Relaxed structures: Fm-3m PbTe(100) on Fm-3m KBr(100)

5 cells of PbTe(100) on 5 of KBr(100), with [03-1] along [01-3]; the film is strained by +0.6% and +0.6% in the plane and +0.2% along its normal. The learned potential PET-MAD placed the film on the substrate, for up to three pairs of terminations. DFT then relaxed up to 6 Å on each side of the interface, with the rest of the substrate held and the rest of the film rigid, and the same atoms of each slab alone.

The interface (30 Br, 30 K, 35 Pb and 35 Te atoms), relaxed in r2SCAN+rVV10:
130
Lattice="4.6282 9.2563 0 -9.2563 4.6282 0 0 0 53.76" pbc="T T F"
K -2.313 2.314 7.209
Br -4.628 4.626 7.192
Br 0 4.626 7.192
K -6.941 6.942 7.209
K -2.313 6.942 7.209
K 2.315 6.942 7.209
Br -4.628 9.254 7.192
Br 0 9.254 7.192
Br 4.628 9.254 7.192
K -2.313 11.57 7.209
Br -2.319 2.313 10.473
K -9.245 4.636 10.463
K -4.617 4.636 10.463
K 0.012 4.636 10.463
Br -6.947 6.941 10.473
Br -2.319 6.941 10.473
Br 2.31 6.941 10.473
K -4.617 9.264 10.463
K 0.012 9.264 10.463
Br -2.319 11.569 10.473
Br 0 0 13.743
K -2.314 2.314 13.743
Br -4.628 4.628 13.743
Br 0 4.628 13.743
K -6.942 6.942 13.743
K -2.314 6.942 13.743
K 2.314 6.942 13.743
Br -4.628 9.256 13.743
Br 0 9.256 13.743
K -2.314 11.57 13.743
K 0 0 17.016
Br -2.314 2.314 17.016
K -4.628 4.628 17.016
K 0 4.628 17.016
Br -6.942 6.942 17.016
Br -2.314 6.942 17.016
Br 2.314 6.942 17.016
K -4.628 9.256 17.016
K 0 9.256 17.016
Br -2.314 11.57 17.016
Br 0.008 4.614 20.243
K -2.317 6.934 20.234
K -2.306 2.315 20.287
Br -9.234 4.621 20.315
Br -4.655 4.612 20.302
K 2.297 6.946 20.27
K -6.931 6.956 20.308
Br -4.628 9.272 20.313
Br -0.004 9.274 20.279
K -2.315 11.554 20.32
Br -2.29 6.902 23.39
Br -2.289 2.334 23.533
K -0.012 4.613 23.488
Br 2.238 6.949 23.494
K 0.021 9.264 23.54
K -4.652 4.646 23.557
Br -6.917 6.995 23.622
K -4.613 9.254 23.597
K -4.627 13.848 23.553
Br -2.312 11.511 23.735
Te -6.489 4.82 27.036
Te 0.901 10.37 27.048
Te -5.536 11.309 27.042
Te -0.012 3.909 27.051
Pb 0.519 7.139 27.134
Te -2.806 7.624 27.054
Pb -6.057 7.98 27.127
Pb -2.327 10.894 27.085
Pb -0.524 0.705 27.216
Pb -3.179 4.378 27.174
Pb -2.788 7.637 30.146
Te -0.479 0.668 30.244
Pb 0.005 3.918 30.211
Te -3.246 4.365 30.226
Pb -6.483 4.814 30.172
Te 0.458 7.141 30.215
Te -6.035 8.062 30.229
Pb 0.881 10.379 30.184
Pb -5.542 11.286 30.157
Te -2.323 10.853 30.253
Pb -0.474 0.667 33.532
Te -0.012 3.907 33.532
Pb -3.251 4.369 33.532
Te -6.491 4.832 33.532
Pb 0.451 7.146 33.532
Te -2.788 7.609 33.532
Pb -6.028 8.072 33.532
Te 0.914 10.386 33.532
Pb -2.326 10.849 33.532
Te -5.565 11.312 33.532
Te -0.474 0.667 36.791
Pb -0.012 3.907 36.791
Te -3.251 4.369 36.791
Pb -6.491 4.832 36.791
Te 0.451 7.146 36.791
Pb -2.788 7.609 36.791
Te -6.028 8.072 36.791
Pb 0.914 10.386 36.791
Te -2.326 10.849 36.791
Pb -5.565 11.312 36.791
Pb -0.474 0.667 40.05
Te -0.012 3.907 40.05
Pb -3.251 4.369 40.05
Te -6.491 4.832 40.05
Pb 0.451 7.146 40.05
Te -2.788 7.609 40.05
Pb -6.028 8.072 40.05
Te 0.914 10.386 40.05
Pb -2.326 10.849 40.05
Te -5.565 11.312 40.05
Te -0.47 0.66 43.345
Te -3.247 4.363 43.345
Te 0.456 7.14 43.345
Te -6.024 8.065 43.345
Te -2.321 10.842 43.345
Pb -0.003 3.904 43.443
Pb -6.482 4.83 43.443
Pb -2.78 7.606 43.443
Pb 0.923 10.383 43.443
Pb -5.557 11.309 43.443
Pb -0.471 0.673 46.413
Pb -3.248 4.376 46.413
Pb 0.455 7.153 46.413
Pb -6.025 8.078 46.413
Pb -2.322 10.855 46.413
Te -0.009 3.905 46.561
Te -6.489 4.83 46.561
Te -2.786 7.607 46.561
Te 0.916 10.384 46.561
Te -5.563 11.31 46.561

The strained slab of Fm-3m PbTe(100) alone (35 Pb and 35 Te atoms), relaxed in r2SCAN+rVV10:
70
Lattice="4.6282 9.2563 0 -9.2563 4.6282 0 0 0 33.6" pbc="T T F"
Te -0.011 3.909 7.032
Te -6.49 4.835 7.032
Te -2.787 7.612 7.032
Te 0.915 10.389 7.032
Te -5.564 11.315 7.032
Pb -0.475 0.672 7.18
Pb -3.252 4.375 7.18
Pb 0.451 7.152 7.18
Pb -6.029 8.078 7.18
Pb -2.326 10.854 7.18
Te -0.472 0.666 10.249
Pb -0.006 3.908 10.153
Te -3.248 4.368 10.249
Pb -6.486 4.834 10.153
Te 0.454 7.145 10.249
Pb -2.783 7.611 10.153
Te -6.025 8.071 10.249
Pb 0.919 10.388 10.153
Te -2.323 10.848 10.249
Pb -5.56 11.313 10.153
Pb -0.477 0.67 13.539
Te -0.014 3.91 13.539
Pb -3.254 4.373 13.539
Te -6.494 4.836 13.539
Pb 0.449 7.15 13.539
Te -2.791 7.613 13.539
Pb -6.031 8.075 13.539
Te 0.911 10.39 13.539
Pb -2.328 10.852 13.539
Te -5.568 11.315 13.539
Te -0.477 0.67 16.799
Pb -0.014 3.91 16.799
Te -3.254 4.373 16.799
Pb -6.494 4.836 16.799
Te 0.449 7.15 16.799
Pb -2.791 7.613 16.799
Te -6.031 8.075 16.799
Pb 0.911 10.39 16.799
Te -2.328 10.852 16.799
Pb -5.568 11.315 16.799
Pb -0.477 0.67 20.058
Te -0.014 3.91 20.058
Pb -3.254 4.373 20.058
Te -6.494 4.836 20.058
Pb 0.449 7.15 20.058
Te -2.791 7.613 20.058
Pb -6.031 8.075 20.058
Te 0.911 10.39 20.058
Pb -2.328 10.852 20.058
Te -5.568 11.315 20.058
Te -0.473 0.664 23.352
Te -3.249 4.366 23.352
Te 0.453 7.143 23.352
Te -6.026 8.069 23.352
Te -2.324 10.846 23.352
Pb -0.006 3.908 23.451
Pb -6.485 4.833 23.451
Pb -2.783 7.61 23.451
Pb 0.92 10.387 23.451
Pb -5.56 11.313 23.451
Pb -0.474 0.677 26.42
Pb -3.251 4.379 26.42
Pb 0.452 7.156 26.42
Pb -6.028 8.082 26.42
Pb -2.325 10.859 26.42
Te -0.012 3.908 26.569
Te -6.492 4.834 26.569
Te -2.789 7.611 26.569
Te 0.913 10.388 26.569
Te -5.566 11.313 26.569
